Relaxed structures from a DFT study of a Ge dangling bond (backed by three O) near the interface of GeO2 on Ge(111)

They can include metastable forms and reference structures, such as a clean host or a free molecule. Learned potentials proposed many of the starting structures, and made any amorphous part.

A reaction's end (Ge119H5O64, net moment 1 μB), relaxed in r2SCAN:
188
Lattice="12.0419 0 0 -2.007 10.4286 0 0.332 0.7601 27.855" pbc="T T T"
Ge 4.215 0.217 0.785
Ge 6.19 3.693 0.812
Ge 2.097 3.627 0.938
Ge 4.108 7.231 0.86
Ge 11.92 0.308 0.981
Ge -0.02 7.156 0.954
Ge 10.104 3.761 1.126
Ge 8.139 0.238 1.174
Ge 8.176 7.286 1.207
Ge 0.029 9.562 1.461
Ge 4.158 2.532 1.629
Ge 2.088 6.029 1.58
Ge 6.097 6.041 1.611
Ge 0.071 2.583 1.831
Ge 8.099 2.581 1.848
Ge 4.088 9.474 1.799
Ge 10.106 6.04 1.977
Ge 8.086 9.538 2.052
Ge 0.078 9.536 4.042
Ge 4.131 2.54 4.121
Ge 2.084 6.028 4.082
Ge 6.105 6.021 4.113
Ge 4.1 9.506 4.24
Ge 0.096 2.568 4.266
Ge 8.1 2.587 4.286
Ge 10.123 6.027 4.385
Ge 8.115 9.52 4.439
Ge 4.084 4.869 4.936
Ge 2.113 1.39 4.989
Ge 6.095 1.398 5.048
Ge 2.054 8.343 4.959
Ge 10.112 1.442 5.104
Ge 0.126 4.88 5.066
Ge 8.06 4.9 5.095
Ge 6.074 8.304 5.066
Ge 10.164 8.373 5.097
Ge 4.085 4.866 7.409
Ge 2.11 1.392 7.472
Ge 6.107 1.408 7.497
Ge 10.114 1.435 7.534
Ge 0.122 4.869 7.509
Ge 8.07 4.896 7.544
Ge 2.073 8.341 7.451
Ge 6.081 8.318 7.516
Ge 10.141 8.359 7.557
Ge 4.107 0.232 8.286
Ge 12.118 0.265 8.316
Ge 2.12 3.707 8.329
Ge 6.046 3.725 8.323
Ge 10.109 3.764 8.302
Ge 0.096 7.171 8.337
Ge 4.061 7.153 8.301
Ge 6.101 10.652 8.292
Ge 8.091 7.207 8.376
Ge 10.104 3.772 10.738
Ge 2.129 10.662 10.738
Ge 6.116 10.653 10.739
Ge 2.135 3.718 10.808
Ge 6.034 3.72 10.784
Ge 4.076 7.137 10.772
Ge 0.095 7.157 10.782
Ge 10.11 10.704 10.764
Ge 8.073 7.201 10.856
Ge 8.075 2.572 11.444
Ge 0.095 9.51 11.44
Ge 0.068 2.621 11.53
Ge 4.117 9.456 11.534
Ge 10.101 6.064 11.641
Ge 8.111 9.538 11.65
Ge 4.086 2.497 11.718
Ge 2.082 6.024 11.709
Ge 6.046 6.005 11.707
Ge 8.081 2.6 13.845
Ge 0.099 9.485 13.833
Ge 0.066 2.645 13.963
Ge 4.168 9.428 13.974
Ge 10.064 6.047 14.106
Ge 8.128 9.547 14.138
Ge 4.078 2.425 14.247
Ge 6.021 5.939 14.22
Ge 2.031 6.057 14.217
Ge 1.917 1.29 14.746
Ge 10.067 1.525 14.681
Ge 6.234 1.285 14.753
Ge 8.084 4.816 14.823
Ge 10.194 8.402 14.789
Ge 2.084 8.474 14.797
Ge 6.16 8.295 14.905
Ge 3.944 4.733 15.047
Ge -0.012 4.899 14.958
O 6.895 0.762 16.34
H 8.245 4.634 16.327
O 1.281 1.076 16.416
O 9.911 2.135 16.36
O 10.635 8.583 16.531
O 2.002 9.007 16.525
O 6.483 8.291 16.682
O 3.752 4.326 16.776
O 4.014 7.244 17.256
Ge -1.277 10.121 17.35
Ge 0.214 5.228 17.409
O 1.4 6.513 17.484
O 6.261 5.611 17.683
Ge 5.656 7.251 17.82
Ge 2.446 7.847 17.766
Ge 10.169 1.479 17.944
O 9.138 10.458 17.921
Ge 6.992 1.263 17.995
O 6.304 2.868 18.035
O 1.172 3.934 18.162
Ge 2.913 3.864 18.218
O 10.917 5.836 18.366
O 3.27 2.184 18.55
O -0.104 9.991 18.639
O 8.603 1.171 18.655
O 11.014 2.729 18.822
Ge 6.803 4.359 18.775
O 4.056 10.507 18.847
O 8.541 4.374 18.888
O 8.556 7.176 19.277
Ge 9.537 5.722 19.407
O 2.457 8.35 19.429
Ge 2.486 0.961 19.532
O 3.512 4.892 19.518
O 5.813 7.781 19.472
Ge 3.101 9.831 20.117
Ge 7.357 7.927 20.308
Ge 11.78 2.544 20.388
O 6.165 4.406 20.404
O 7.708 9.625 20.36
O 1.131 1.508 20.47
O 1.761 10.845 20.584
Ge 4.504 4.625 20.923
O 0.299 4.065 21.023
O 9.954 5.574 21.086
O 10.466 1.883 21.335
O 4.068 9.55 21.528
O 0.47 6.795 21.654
Ge 7.927 10.696 21.711
O 3.945 3.259 21.865
Ge -0.549 5.339 21.918
O 4.525 6.045 21.928
O 7.234 7.13 21.867
O 0.238 9.562 22.596
O 9.266 9.981 22.586
O 6.425 10.77 22.584
H 8.473 3.287 22.653
Ge 5.875 6.657 22.862
Ge 0.819 7.941 22.916
Ge 3.904 9.044 23.191
H 8.285 3.65 23.273
O 2.507 8 23.319
O 2.061 1.855 23.415
H 8.57 0.685 23.479
Ge 3.376 3.004 23.491
O 5.253 8.057 23.695
O 6.349 5.422 24.044
Ge 0.041 10.63 23.972
O 2.77 4.497 24.177
O -0.127 7.445 24.308
Ge 9.172 9.798 24.3
O 3.977 10.377 24.328
O 8.736 8.14 24.537
O 4.63 2.431 24.584
O 7.978 10.901 24.94
O -1.339 10.27 24.955
O 1.297 10.351 25.16
Ge 4.798 0.815 25.274
O 9.914 3.112 25.757
Ge 2.913 5.085 25.814
Ge 6.156 5.492 25.793
Ge 0.396 6.761 25.811
O -0.155 5.103 25.875
O 9.207 5.785 25.878
O 2.128 6.639 25.949
Ge 8.48 7.351 26.053
O 4.505 5.548 26.313
O 6.778 7.044 26.318
Ge 10.103 1.483 26.36
Ge 10.332 4.614 26.563
O 6.829 4.275 26.878
O 5.204 0.943 26.953
O 2.345 3.973 27.033
O -0.192 7.774 27.087
O 11.652 1.356 27.167
H 4.425 8.159 27.2
O 8.697 0.97 27.258
O 8.927 8.42 27.343

A reaction's end (Ge119H5O64, net moment 1 μB), relaxed in r2SCAN:
188
Lattice="12.0419 0 0 -2.007 10.4286 0 0.332 0.7601 27.855" pbc="T T T"
Ge 4.215 0.215 0.788
Ge 6.194 3.696 0.811
Ge 2.101 3.627 0.937
Ge 4.111 7.232 0.861
Ge 11.918 0.311 0.981
Ge -0.013 7.159 0.969
Ge 10.101 3.764 1.139
Ge 8.138 0.242 1.18
Ge 8.179 7.289 1.205
Ge 0.029 9.566 1.468
Ge 4.161 2.532 1.627
Ge 2.094 6.028 1.586
Ge 6.101 6.043 1.611
Ge 0.073 2.586 1.83
Ge 4.088 9.475 1.802
Ge 8.097 2.583 1.856
Ge 10.107 6.044 1.982
Ge 8.086 9.54 2.053
Ge 0.078 9.539 4.047
Ge 4.133 2.541 4.12
Ge 2.087 6.028 4.086
Ge 6.107 6.023 4.114
Ge 4.1 9.507 4.243
Ge 0.097 2.57 4.266
Ge 8.099 2.589 4.292
Ge 10.123 6.03 4.389
Ge 8.116 9.521 4.44
Ge 4.087 4.87 4.938
Ge 2.115 1.393 4.991
Ge 2.054 8.344 4.961
Ge 6.095 1.398 5.051
Ge 10.113 1.444 5.105
Ge 0.127 4.882 5.067
Ge 8.06 4.902 5.099
Ge 6.075 8.305 5.067
Ge 10.164 8.375 5.101
Ge 4.085 4.867 7.41
Ge 2.111 1.394 7.473
Ge 6.106 1.409 7.499
Ge 10.114 1.436 7.534
Ge 0.122 4.87 7.51
Ge 8.07 4.898 7.547
Ge 2.073 8.342 7.452
Ge 6.081 8.319 7.517
Ge 10.141 8.361 7.56
Ge 4.107 0.234 8.287
Ge 12.119 0.267 8.317
Ge 2.121 3.709 8.33
Ge 6.046 3.726 8.325
Ge 10.109 3.765 8.302
Ge 0.096 7.172 8.338
Ge 4.061 7.154 8.302
Ge 6.101 10.653 8.291
Ge 8.091 7.209 8.377
Ge 10.103 3.773 10.739
Ge 2.128 10.664 10.739
Ge 6.115 10.654 10.738
Ge 2.135 3.72 10.809
Ge 6.033 3.722 10.784
Ge 4.075 7.138 10.773
Ge 0.096 7.159 10.783
Ge 10.11 10.706 10.764
Ge 8.073 7.202 10.856
Ge 8.073 2.573 11.442
Ge 0.094 9.511 11.441
Ge 0.068 2.623 11.531
Ge 4.117 9.458 11.533
Ge 10.101 6.065 11.641
Ge 8.111 9.539 11.647
Ge 4.085 2.498 11.719
Ge 2.081 6.026 11.711
Ge 6.045 6.008 11.708
Ge 8.078 2.6 13.842
Ge 0.097 9.486 13.833
Ge 0.064 2.647 13.964
Ge 4.167 9.429 13.972
Ge 10.064 6.048 14.106
Ge 8.128 9.548 14.134
Ge 4.076 2.427 14.247
Ge 6.021 5.941 14.22
Ge 2.029 6.059 14.22
Ge 1.915 1.291 14.747
Ge 10.065 1.524 14.674
Ge 6.232 1.286 14.754
Ge 8.083 4.816 14.819
Ge 10.193 8.402 14.787
Ge 2.083 8.476 14.797
Ge 6.159 8.298 14.903
Ge 3.944 4.735 15.046
Ge -0.014 4.9 14.961
O 6.886 0.761 16.342
H 8.247 4.632 16.323
O 1.274 1.076 16.415
O 9.899 2.131 16.352
O 10.629 8.583 16.531
O 2.003 9.013 16.524
O 6.484 8.301 16.68
O 3.761 4.328 16.776
O 4.016 7.253 17.255
Ge -1.284 10.121 17.349
Ge 0.219 5.231 17.413
O 1.407 6.516 17.467
O 6.264 5.62 17.671
Ge 5.659 7.258 17.817
Ge 2.447 7.852 17.764
Ge 10.165 1.483 17.937
O 9.132 10.46 17.92
Ge 6.988 1.268 17.995
O 6.305 2.876 18.029
O 1.182 3.939 18.16
Ge 2.921 3.862 18.215
O 10.938 5.852 18.384
O 3.272 2.179 18.543
O -0.109 9.991 18.638
O 8.6 1.181 18.654
O 11.021 2.737 18.799
Ge 6.811 4.368 18.76
O 8.55 4.391 18.857
O 4.053 10.517 18.854
O 8.569 7.191 19.283
Ge 9.541 5.732 19.402
O 2.455 8.353 19.427
Ge 2.483 0.962 19.528
O 3.524 4.884 19.518
O 5.818 7.78 19.471
Ge 3.095 9.833 20.119
Ge 7.36 7.936 20.308
Ge 11.778 2.555 20.37
O 6.186 4.419 20.394
O 7.693 9.637 20.36
O 1.127 1.518 20.459
O 1.752 10.844 20.585
Ge 4.524 4.623 20.918
O 0.286 4.07 21.014
O 9.932 5.548 21.081
O 10.45 1.898 21.304
O 4.063 9.551 21.529
O 0.427 6.755 21.682
Ge 7.913 10.718 21.704
O 3.986 3.254 21.866
Ge -0.582 5.312 21.905
O 4.537 6.041 21.925
O 7.242 7.139 21.867
O 0.225 9.534 22.588
O 9.252 10.005 22.581
O 6.417 10.804 22.588
Ge 5.885 6.655 22.86
Ge 0.803 7.914 22.918
Ge 3.892 9.026 23.186
H 11.203 4.948 23.345
O 2.499 7.973 23.291
O 2.101 1.832 23.376
H 8.577 0.676 23.496
Ge 3.402 2.992 23.485
O 5.249 8.049 23.692
H 11.684 2.568 23.819
O 6.369 5.417 24.035
Ge 0.046 10.615 23.956
O 2.773 4.476 24.174
O -0.123 7.457 24.336
Ge 9.169 9.816 24.294
O 3.969 10.352 24.331
O 8.743 8.153 24.531
O 4.643 2.418 24.592
O -1.341 10.292 24.942
O 7.964 10.898 24.952
O 1.294 10.336 25.152
Ge 4.796 0.797 25.275
O 9.903 3.122 25.767
Ge 2.925 5.074 25.807
Ge 6.172 5.489 25.784
Ge 0.407 6.761 25.828
O -0.148 5.104 25.906
O 9.225 5.801 25.871
O 2.14 6.629 25.942
Ge 8.486 7.362 26.046
O 4.519 5.537 26.297
O 6.785 7.046 26.307
Ge 10.098 1.49 26.364
Ge 10.327 4.623 26.578
O 6.847 4.281 26.878
O 5.198 0.923 26.956
O 2.357 3.967 27.032
O -0.172 7.782 27.101
O 11.649 1.362 27.167
H 4.426 8.157 27.201
O 8.693 0.98 27.264
O 8.931 8.426 27.342

A reaction's end (Ge119H5O64, net moment 1 μB), relaxed in r2SCAN:
188
Lattice="12.0419 0 0 -2.007 10.4286 0 0.332 0.7601 27.855" pbc="T T T"
Ge 4.215 0.217 0.785
Ge 6.191 3.694 0.812
Ge 2.098 3.628 0.938
Ge 4.108 7.232 0.86
Ge 11.92 0.309 0.982
Ge -0.019 7.157 0.954
Ge 10.105 3.763 1.129
Ge 8.14 0.239 1.174
Ge 8.177 7.287 1.207
Ge 0.03 9.563 1.462
Ge 4.159 2.532 1.628
Ge 2.089 6.029 1.58
Ge 6.098 6.041 1.611
Ge 0.072 2.584 1.831
Ge 8.1 2.582 1.848
Ge 4.089 9.475 1.799
Ge 10.106 6.041 1.978
Ge 8.087 9.539 2.052
Ge 0.079 9.537 4.043
Ge 4.132 2.541 4.121
Ge 2.085 6.028 4.082
Ge 6.106 6.022 4.113
Ge 4.101 9.507 4.24
Ge 0.097 2.568 4.266
Ge 8.1 2.588 4.286
Ge 10.124 6.028 4.385
Ge 8.116 9.52 4.439
Ge 4.085 4.87 4.936
Ge 2.114 1.391 4.99
Ge 6.095 1.398 5.048
Ge 2.054 8.344 4.959
Ge 10.113 1.442 5.104
Ge 0.127 4.881 5.066
Ge 8.061 4.901 5.095
Ge 6.074 8.305 5.066
Ge 10.164 8.374 5.098
Ge 4.085 4.866 7.409
Ge 2.111 1.392 7.472
Ge 6.107 1.408 7.496
Ge 10.114 1.435 7.534
Ge 0.122 4.869 7.509
Ge 8.071 4.897 7.544
Ge 2.074 8.341 7.451
Ge 6.082 8.318 7.516
Ge 10.142 8.36 7.557
Ge 4.108 0.233 8.286
Ge 12.119 0.266 8.316
Ge 2.121 3.707 8.329
Ge 6.047 3.725 8.323
Ge 10.11 3.764 8.302
Ge 0.096 7.171 8.337
Ge 4.061 7.153 8.301
Ge 6.101 10.652 8.291
Ge 8.092 7.208 8.376
Ge 10.104 3.772 10.738
Ge 2.13 10.662 10.738
Ge 6.117 10.653 10.739
Ge 2.136 3.718 10.808
Ge 6.035 3.72 10.783
Ge 4.076 7.137 10.772
Ge 0.096 7.158 10.782
Ge 10.111 10.704 10.764
Ge 8.074 7.201 10.856
Ge 8.075 2.572 11.444
Ge 0.095 9.51 11.44
Ge 0.069 2.621 11.53
Ge 4.118 9.456 11.533
Ge 10.101 6.064 11.641
Ge 8.111 9.537 11.65
Ge 4.087 2.496 11.717
Ge 2.082 6.024 11.709
Ge 6.046 6.006 11.707
Ge 8.081 2.6 13.844
Ge 0.099 9.485 13.833
Ge 0.066 2.644 13.963
Ge 4.169 9.428 13.973
Ge 10.065 6.046 14.107
Ge 8.128 9.547 14.138
Ge 4.078 2.425 14.246
Ge 6.022 5.939 14.218
Ge 2.03 6.058 14.218
Ge 1.917 1.29 14.746
Ge 10.067 1.524 14.68
Ge 6.235 1.286 14.753
Ge 8.084 4.815 14.822
Ge 10.195 8.401 14.789
Ge 2.085 8.475 14.797
Ge 6.16 8.294 14.906
Ge 3.944 4.733 15.045
Ge -0.011 4.898 14.96
O 6.897 0.765 16.34
H 8.244 4.633 16.327
O 1.28 1.076 16.416
O 9.911 2.135 16.359
O 10.634 8.583 16.531
O 2.009 9.011 16.524
O 6.481 8.289 16.683
O 3.752 4.324 16.773
O 4.013 7.239 17.257
Ge -1.278 10.121 17.349
Ge 0.215 5.228 17.412
O 1.392 6.522 17.471
O 6.26 5.608 17.684
Ge 5.655 7.248 17.821
Ge 2.446 7.847 17.765
Ge 10.17 1.481 17.943
O 9.138 10.459 17.922
Ge 6.993 1.262 17.995
O 6.301 2.866 18.041
O 1.177 3.942 18.17
Ge 2.918 3.863 18.217
O 10.922 5.837 18.374
O 3.271 2.181 18.546
O -0.104 9.99 18.638
O 8.604 1.175 18.656
O 11.02 2.732 18.817
Ge 6.804 4.358 18.777
O 4.059 10.502 18.845
O 8.543 4.373 18.884
O 8.558 7.174 19.281
Ge 9.537 5.72 19.409
O 2.456 8.349 19.428
Ge 2.488 0.961 19.53
O 3.522 4.889 19.516
O 5.813 7.777 19.473
Ge 3.102 9.829 20.116
Ge 7.357 7.926 20.309
Ge 11.783 2.545 20.385
O 6.172 4.405 20.409
O 7.705 9.624 20.357
O 1.135 1.51 20.468
O 1.763 10.844 20.582
Ge 4.509 4.624 20.925
O 0.301 4.065 21.024
O 9.949 5.563 21.089
O 10.466 1.883 21.327
O 4.069 9.548 21.526
O 0.461 6.797 21.653
Ge 7.924 10.699 21.706
O 3.948 3.258 21.867
Ge -0.552 5.337 21.92
O 4.526 6.046 21.927
O 7.234 7.133 21.869
O 0.234 9.563 22.595
O 9.261 9.983 22.584
O 6.421 10.775 22.578
H 8.458 3.356 22.737
Ge 5.874 6.659 22.864
Ge 0.814 7.942 22.914
Ge 3.901 9.043 23.189
O 2.503 7.999 23.314
O 2.06 1.856 23.413
H 8.564 0.703 23.468
Ge 3.375 3.005 23.492
H 8.499 3.55 23.453
O 5.25 8.057 23.697
O 6.346 5.423 24.045
Ge 0.038 10.631 23.971
O 2.77 4.499 24.177
O -0.129 7.447 24.309
Ge 9.168 9.802 24.297
O 3.973 10.378 24.325
O 8.73 8.144 24.537
O 4.627 2.431 24.587
O 7.976 10.908 24.938
O -1.343 10.272 24.952
O 1.293 10.35 25.159
Ge 4.795 0.814 25.274
O 9.914 3.115 25.762
Ge 2.913 5.086 25.814
Ge 6.155 5.492 25.793
Ge 0.397 6.763 25.81
O -0.154 5.105 25.876
O 9.21 5.789 25.877
O 2.129 6.641 25.947
Ge 8.479 7.353 26.052
O 4.506 5.546 26.315
O 6.777 7.044 26.319
Ge 10.104 1.484 26.361
Ge 10.334 4.619 26.566
O 6.83 4.275 26.878
O 5.202 0.939 26.953
O 2.342 3.974 27.032
O -0.19 7.776 27.087
O 11.653 1.357 27.167
H 4.425 8.16 27.2
O 8.698 0.971 27.258
O 8.927 8.422 27.343

A reaction's end (Ge119H5O64, net moment 1 μB), relaxed in r2SCAN:
188
Lattice="12.0419 0 0 -2.007 10.4286 0 0.332 0.7601 27.855" pbc="T T T"
Ge 4.215 0.216 0.785
Ge 6.194 3.694 0.809
Ge 2.099 3.629 0.937
Ge 4.112 7.231 0.86
Ge 11.922 0.309 0.983
Ge -0.011 7.162 0.972
Ge 10.102 3.762 1.134
Ge 8.142 0.244 1.175
Ge 8.18 7.286 1.204
Ge 0.031 9.567 1.473
Ge 4.16 2.533 1.626
Ge 2.095 6.029 1.587
Ge 6.101 6.041 1.61
Ge 0.073 2.585 1.83
Ge 4.091 9.476 1.795
Ge 8.097 2.583 1.855
Ge 10.108 6.042 1.98
Ge 8.087 9.539 2.05
Ge 0.079 9.54 4.05
Ge 4.133 2.542 4.12
Ge 2.087 6.028 4.086
Ge 6.107 6.022 4.113
Ge 4.102 9.507 4.238
Ge 0.097 2.569 4.266
Ge 8.099 2.59 4.292
Ge 10.124 6.03 4.387
Ge 8.115 9.521 4.437
Ge 4.087 4.87 4.938
Ge 2.115 1.394 4.992
Ge 6.095 1.398 5.049
Ge 2.056 8.345 4.961
Ge 10.113 1.443 5.104
Ge 0.127 4.882 5.067
Ge 8.061 4.903 5.098
Ge 6.075 8.305 5.066
Ge 10.164 8.375 5.099
Ge 4.085 4.867 7.41
Ge 2.111 1.395 7.473
Ge 6.106 1.408 7.497
Ge 10.114 1.435 7.534
Ge 0.122 4.87 7.51
Ge 8.07 4.898 7.546
Ge 2.074 8.342 7.452
Ge 6.081 8.318 7.516
Ge 10.141 8.361 7.559
Ge 4.107 0.233 8.287
Ge 12.119 0.267 8.316
Ge 2.121 3.709 8.33
Ge 6.046 3.725 8.324
Ge 10.109 3.764 8.302
Ge 0.096 7.172 8.337
Ge 4.061 7.154 8.302
Ge 6.1 10.652 8.291
Ge 8.091 7.209 8.377
Ge 10.103 3.772 10.738
Ge 2.129 10.663 10.739
Ge 6.115 10.653 10.739
Ge 2.135 3.72 10.809
Ge 6.033 3.721 10.784
Ge 4.075 7.138 10.773
Ge 0.095 7.158 10.782
Ge 10.11 10.706 10.764
Ge 8.073 7.202 10.856
Ge 8.073 2.572 11.443
Ge 0.094 9.51 11.44
Ge 0.068 2.623 11.532
Ge 4.116 9.457 11.534
Ge 10.1 6.065 11.64
Ge 8.11 9.538 11.648
Ge 4.085 2.497 11.719
Ge 2.081 6.025 11.711
Ge 6.045 6.007 11.707
Ge 8.078 2.6 13.843
Ge 0.097 9.485 13.832
Ge 0.064 2.647 13.965
Ge 4.166 9.428 13.975
Ge 10.063 6.047 14.105
Ge 8.128 9.548 14.134
Ge 4.076 2.426 14.247
Ge 6.02 5.94 14.219
Ge 2.029 6.057 14.22
Ge 1.915 1.29 14.747
Ge 10.065 1.524 14.677
Ge 6.232 1.286 14.753
Ge 8.082 4.816 14.821
Ge 10.192 8.401 14.788
Ge 2.08 8.474 14.798
Ge 6.16 8.297 14.903
Ge 3.944 4.734 15.046
Ge -0.015 4.901 14.962
O 6.889 0.76 16.341
H 8.245 4.634 16.325
O 1.276 1.074 16.415
O 9.904 2.131 16.355
O 10.63 8.581 16.531
O 1.99 9.003 16.526
O 6.49 8.297 16.679
O 3.76 4.329 16.776
O 4.019 7.26 17.251
Ge -1.281 10.119 17.349
Ge 0.216 5.228 17.415
O 1.419 6.499 17.483
O 6.261 5.619 17.679
Ge 5.66 7.259 17.818
Ge 2.447 7.847 17.766
Ge 10.166 1.479 17.939
O 9.134 10.457 17.921
Ge 6.989 1.267 17.993
O 6.309 2.876 18.026
O 1.176 3.925 18.152
Ge 2.916 3.862 18.213
O 10.937 5.848 18.39
O 3.275 2.18 18.543
O -0.107 9.99 18.638
O 8.6 1.177 18.654
O 11.014 2.733 18.81
Ge 6.807 4.366 18.767
O 4.051 10.517 18.849
O 8.545 4.393 18.87
O 8.573 7.195 19.29
Ge 9.54 5.733 19.41
O 2.458 8.351 19.429
Ge 2.486 0.963 19.527
O 3.514 4.886 19.517
O 5.819 7.785 19.471
Ge 3.098 9.832 20.118
Ge 7.36 7.94 20.31
Ge 11.782 2.555 20.375
O 6.172 4.406 20.398
O 7.69 9.643 20.361
O 1.132 1.518 20.46
O 1.755 10.843 20.585
Ge 4.51 4.62 20.918
O 0.29 4.073 21.011
O 9.933 5.547 21.089
O 10.468 1.9 21.329
O 4.068 9.553 21.527
O 0.421 6.758 21.685
Ge 7.914 10.72 21.708
O 3.956 3.254 21.863
Ge -0.579 5.309 21.909
O 4.531 6.04 21.924
O 7.237 7.14 21.866
O 0.22 9.543 22.584
O 9.247 9.991 22.581
O 6.415 10.81 22.587
Ge 5.878 6.655 22.858
Ge 0.798 7.922 22.915
H 8.544 3.538 23.103
Ge 3.89 9.03 23.184
H 11.213 4.939 23.348
O 2.494 7.98 23.284
O 2.065 1.844 23.395
H 8.574 0.694 23.492
Ge 3.377 2.995 23.485
O 5.243 8.048 23.692
O 6.363 5.417 24.034
Ge 0.034 10.619 23.955
O 2.763 4.485 24.175
O -0.125 7.468 24.336
Ge 9.163 9.806 24.294
O 3.965 10.356 24.329
O 8.73 8.146 24.531
O 4.627 2.419 24.582
O -1.348 10.283 24.943
O 7.97 10.906 24.944
O 1.288 10.337 25.145
Ge 4.788 0.801 25.269
O 9.943 3.122 25.748
Ge 2.918 5.081 25.808
Ge 6.168 5.483 25.783
Ge 0.412 6.778 25.829
O -0.14 5.12 25.911
O 9.224 5.793 25.867
O 2.145 6.642 25.942
Ge 8.483 7.353 26.047
O 4.516 5.531 26.299
O 6.783 7.037 26.311
Ge 10.11 1.492 26.359
Ge 10.337 4.623 26.572
O 5.19 0.929 26.95
O 6.844 4.274 26.876
O 2.349 3.974 27.032
O -0.165 7.801 27.101
O 11.657 1.351 27.167
H 4.426 8.153 27.199
O 8.698 0.998 27.258
O 8.931 8.418 27.34

A reaction's end (Ge119H3O64, net moment 1 μB), relaxed in r2SCAN:
186
Lattice="12.0419 0 0 -2.007 10.4286 0 0.332 0.7601 27.855" pbc="T T T"
Ge 4.213 0.214 0.786
Ge 6.19 3.689 0.81
Ge 2.098 3.624 0.938
Ge 4.107 7.228 0.86
Ge 11.919 0.304 0.984
Ge -0.021 7.152 0.954
Ge 10.104 3.754 1.125
Ge 8.138 0.237 1.177
Ge 8.175 7.281 1.207
Ge 0.028 9.558 1.462
Ge 4.158 2.529 1.63
Ge 2.088 6.025 1.581
Ge 6.096 6.037 1.611
Ge 0.071 2.58 1.831
Ge 4.087 9.471 1.799
Ge 8.098 2.578 1.85
Ge 10.105 6.034 1.975
Ge 8.085 9.534 2.052
Ge 0.077 9.533 4.044
Ge 4.131 2.538 4.122
Ge 2.083 6.025 4.083
Ge 6.104 6.018 4.114
Ge 4.099 9.503 4.241
Ge 0.095 2.565 4.266
Ge 8.098 2.586 4.288
Ge 10.122 6.024 4.384
Ge 8.114 9.517 4.439
Ge 4.084 4.867 4.938
Ge 2.113 1.388 4.99
Ge 6.094 1.395 5.049
Ge 2.053 8.34 4.961
Ge 10.111 1.439 5.105
Ge 0.125 4.878 5.067
Ge 8.059 4.898 5.097
Ge 6.072 8.301 5.067
Ge 10.162 8.369 5.098
Ge 4.083 4.864 7.41
Ge 2.109 1.39 7.473
Ge 6.105 1.405 7.498
Ge 10.112 1.432 7.535
Ge 0.121 4.867 7.51
Ge 8.069 4.895 7.546
Ge 2.072 8.338 7.452
Ge 6.08 8.315 7.518
Ge 10.14 8.357 7.558
Ge 4.106 0.23 8.288
Ge 12.117 0.263 8.317
Ge 2.119 3.704 8.33
Ge 6.045 3.723 8.325
Ge 10.108 3.761 8.303
Ge 0.094 7.169 8.338
Ge 4.059 7.151 8.303
Ge 6.099 10.65 8.293
Ge 8.09 7.205 8.377
Ge 10.102 3.77 10.74
Ge 2.128 10.661 10.739
Ge 6.114 10.651 10.741
Ge 2.134 3.717 10.81
Ge 6.033 3.719 10.785
Ge 4.074 7.136 10.774
Ge 0.094 7.156 10.784
Ge 10.109 10.703 10.765
Ge 8.072 7.2 10.858
Ge 8.073 2.57 11.446
Ge 0.093 9.508 11.441
Ge 0.067 2.62 11.533
Ge 4.115 9.454 11.536
Ge 10.099 6.063 11.642
Ge 4.084 2.495 11.72
Ge 2.08 6.022 11.711
Ge 6.044 6.004 11.709
Ge 8.11 9.537 11.651
Ge 8.079 2.599 13.847
Ge 0.097 9.484 13.834
Ge 0.064 2.645 13.967
Ge 4.165 9.427 13.976
Ge 10.062 6.047 14.108
Ge 8.128 9.547 14.138
Ge 4.075 2.425 14.249
Ge 6.019 5.939 14.222
Ge 2.029 6.056 14.22
Ge 1.915 1.289 14.749
Ge 10.066 1.524 14.684
Ge 6.232 1.285 14.755
Ge 8.082 4.815 14.824
Ge 10.192 8.401 14.79
Ge 2.081 8.473 14.8
Ge 6.159 8.296 14.905
Ge 3.942 4.732 15.05
Ge -0.015 4.9 14.963
O 6.89 0.761 16.342
H 8.245 4.633 16.328
O 1.278 1.073 16.418
O 9.912 2.133 16.363
O 10.632 8.58 16.533
O 1.991 9.001 16.529
O 6.487 8.295 16.681
O 3.751 4.324 16.779
O 4.017 7.255 17.255
Ge 0.213 5.228 17.417
Ge -1.279 10.118 17.352
O 1.413 6.501 17.495
O 6.26 5.617 17.683
Ge 5.658 7.257 17.821
Ge 2.446 7.846 17.77
Ge 10.167 1.477 17.947
O 9.136 10.456 17.925
Ge 6.989 1.266 17.995
O 6.308 2.874 18.03
O 1.168 3.927 18.16
Ge 2.909 3.863 18.219
O 10.927 5.841 18.387
O 3.268 2.183 18.556
O -0.105 9.99 18.641
O 8.6 1.171 18.656
O 11.009 2.726 18.829
Ge 6.803 4.364 18.773
O 4.049 10.516 18.85
O 8.541 4.386 18.884
O 8.569 7.19 19.291
Ge 9.538 5.728 19.418
O 2.459 8.351 19.432
Ge 2.483 0.96 19.536
O 3.507 4.892 19.519
O 5.817 7.787 19.473
Ge 3.099 9.833 20.121
Ge 7.358 7.938 20.313
Ge 11.777 2.544 20.394
O 6.164 4.406 20.402
O 7.694 9.639 20.369
O 1.126 1.504 20.473
O 1.756 10.842 20.59
Ge 4.503 4.624 20.922
O 0.303 4.066 21.021
O 9.948 5.559 21.097
O 10.466 1.893 21.351
O 4.07 9.555 21.53
O 0.464 6.797 21.651
Ge 7.917 10.709 21.722
O 3.947 3.258 21.865
Ge -0.548 5.336 21.92
O 4.525 6.045 21.927
O 7.234 7.134 21.868
O 0.23 9.559 22.597
O 9.255 9.981 22.589
O 6.419 10.793 22.602
Ge 5.875 6.655 22.862
Ge 0.816 7.94 22.915
Ge 3.903 9.042 23.191
O 2.505 7.999 23.313
O 2.06 1.854 23.412
H 8.581 0.659 23.512
Ge 3.376 3.002 23.49
O 5.252 8.054 23.695
O 6.354 5.415 24.037
Ge 0.038 10.629 23.971
O 2.769 4.495 24.176
O -0.126 7.441 24.309
Ge 9.172 9.792 24.302
O 3.976 10.371 24.334
O 8.746 8.131 24.536
O 4.629 2.427 24.584
O -1.342 10.274 24.955
O 7.971 10.885 24.951
O 1.295 10.347 25.158
Ge 4.796 0.811 25.275
O 9.921 3.105 25.747
Ge 2.916 5.082 25.812
Ge 6.161 5.484 25.786
Ge 0.398 6.757 25.811
O -0.151 5.099 25.877
O 9.211 5.779 25.881
O 2.13 6.637 25.948
Ge 8.483 7.344 26.052
O 4.51 5.543 26.306
O 6.781 7.037 26.311
Ge 10.102 1.478 26.362
Ge 10.335 4.606 26.56
O 6.831 4.269 26.876
O 5.199 0.94 26.954
O 2.349 3.97 27.032
O -0.19 7.772 27.087
O 11.65 1.353 27.169
H 4.425 8.155 27.2
O 8.693 0.978 27.26
O 8.926 8.416 27.343
